Relaxed structures from a DFT study of gaseous SnF2Cl; name: chlorodifluorotin

They can include metastable forms and fragments. An ion may have rearranged or come apart. Learned potentials proposed many of the starting structures.

The neutral form of SnF2Cl (1 Cl, 2 F and 1 Sn atoms, doublet), relaxed in ωB97X-D3(BJ):
4
pbc="F F F"
Sn -0.449 -0.005 -0.385
F 1.028 -0.954 -1.144
F 0.206 1.784 -0.218
Cl -0.785 -0.825 1.747

The cation of SnF2Cl (1 Cl, 2 F and 1 Sn atoms, charge +1, singlet), relaxed in ωB97X-D3(BJ):
4
pbc="F F F"
Sn 0.013 0.012 -0.025
F 0.881 -0.941 -1.345
F 0.016 1.824 -0.378
Cl -0.909 -0.895 1.748

The anion of SnF2Cl (1 Cl, 2 F and 1 Sn atoms, charge -1, singlet), relaxed in ωB97X-D3(BJ):
4
pbc="F F F"
Sn 0.768 0.108 0.347
F 0.635 -0.976 -1.322
F -0.14 1.704 -0.429
Cl -1.263 -0.836 1.404
